Relaxed structures: CrB2

In CrB2, every Cr atom was replaced by Ti, V, Fe or W. Each began in the structure of CrB2, and the atoms and the lattice relaxed within its symmetry.

CrB2 (R-3m), relaxed in LDA (Quantum ESPRESSO):
{"group": "R-3m", "cell": {"a": 2.874, "c": 18.907}, "sites": [["B", "6c", 0, 0, 0.1834], ["B", "6c", 0, 0, 0.3328], ["Cr", "6c", 0, 0, 0.074]]}

CrB2 (R-3m), relaxed in rMS-RPBEl (VASP):
{"group": "R-3m", "cell": {"a": 2.913, "c": 19.183}, "sites": [["B", "6c", 0, 0, 0.1835], ["B", "6c", 0, 0, 0.3329], ["Cr", "6c", 0, 0, 0.0741]]}

TiB2 (R-3m), relaxed in r2SCAN (VASP):
{"group": "R-3m", "cell": {"a": 3.022, "c": 21.3}, "sites": [["B", "6c", 0, 0, 0.1785], ["B", "6c", 0, 0, 0.3357], ["Ti", "6c", 0, 0, 0.0753]]}

TiB2 (R-3m), relaxed in PBEsol (GPAW):
{"group": "R-3m", "cell": {"a": 3.0, "c": 21.206}, "sites": [["B", "6c", 0, 0, 0.1789], ["B", "6c", 0, 0, 0.3351], ["Ti", "6c", 0, 0, 0.075]]}

TiB2 (R-3m), relaxed in rMS-RPBEl (VASP):
{"group": "R-3m", "cell": {"a": 3.028, "c": 21.403}, "sites": [["B", "6c", 0, 0, 0.1788], ["B", "6c", 0, 0, 0.3356], ["Ti", "6c", 0, 0, 0.0753]]}

VB2 (R-3m), relaxed in r2SCAN (VASP):
{"group": "R-3m", "cell": {"a": 2.934, "c": 20.034}, "sites": [["B", "6c", 0, 0, 0.1812], ["B", "6c", 0, 0, 0.3346], ["V", "6c", 0, 0, 0.0747]]}

VB2 (R-3m), relaxed in rMS-RPBEl (VASP):
{"group": "R-3m", "cell": {"a": 2.94, "c": 20.149}, "sites": [["B", "6c", 0, 0, 0.1814], ["B", "6c", 0, 0, 0.3345], ["V", "6c", 0, 0, 0.0747]]}

FeB2 (R-3m), unstable to distortion according to a learned potential, relaxed in r2SCAN (VASP):
{"group": "R-3m", "cell": {"a": 2.991, "c": 17.368}, "sites": [["B", "6c", 0, 0, 0.1865], ["B", "6c", 0, 0, 0.3268], ["Fe", "6c", 0, 0, 0.0711]]}

FeB2 (R-3m), unstable to distortion according to a learned potential, relaxed in PBEsol (GPAW):
{"group": "R-3m", "cell": {"a": 2.989, "c": 17.389}, "sites": [["B", "6c", 0, 0, 0.187], ["B", "6c", 0, 0, 0.3272], ["Fe", "6c", 0, 0, 0.0713]]}

FeB2 (R-3m), unstable to distortion according to a learned potential, relaxed in rMS-RPBEl (VASP):
{"group": "R-3m", "cell": {"a": 2.999, "c": 17.448}, "sites": [["B", "6c", 0, 0, 0.1865], ["B", "6c", 0, 0, 0.3274], ["Fe", "6c", 0, 0, 0.0712]]}

WB2 (R-3m), relaxed in r2SCAN (VASP):
{"group": "R-3m", "cell": {"a": 3.011, "c": 20.974}, "sites": [["B", "6c", 0, 0, 0.1818], ["B", "6c", 0, 0, 0.3319], ["W", "6c", 0, 0, 0.0762]]}

WB2 (R-3m), relaxed in LDA (Quantum ESPRESSO):
{"group": "R-3m", "cell": {"a": 2.98, "c": 20.842}, "sites": [["B", "6c", 0, 0, 0.1818], ["B", "6c", 0, 0, 0.3318], ["W", "6c", 0, 0, 0.0763]]}

WB2 (R-3m), relaxed in rMS-RPBEl (VASP):
{"group": "R-3m", "cell": {"a": 3.009, "c": 21.058}, "sites": [["B", "6c", 0, 0, 0.1817], ["B", "6c", 0, 0, 0.3318], ["W", "6c", 0, 0, 0.0763]]}

VB2 (R-3m), held on the lattice of CrB2, relaxed in r2SCAN (VASP):
{"group": "R-3m", "cell": {"a": 2.907, "c": 19.109}, "sites": [["B", "6c", 0, 0, 0.1819], ["B", "6c", 0, 0, 0.3346], ["V", "6c", 0, 0, 0.074]]}

VB2 (R-3m), held on the lattice of CrB2, relaxed in PBEsol (GPAW):
{"group": "R-3m", "cell": {"a": 2.896, "c": 19.057}, "sites": [["B", "6c", 0, 0, 0.1822], ["B", "6c", 0, 0, 0.3344], ["V", "6c", 0, 0, 0.074]]}

VB2 (R-3m), held on the lattice of CrB2, relaxed in rMS-RPBEl (VASP):
{"group": "R-3m", "cell": {"a": 2.913, "c": 19.183}, "sites": [["B", "6c", 0, 0, 0.1822], ["B", "6c", 0, 0, 0.3346], ["V", "6c", 0, 0, 0.0741]]}
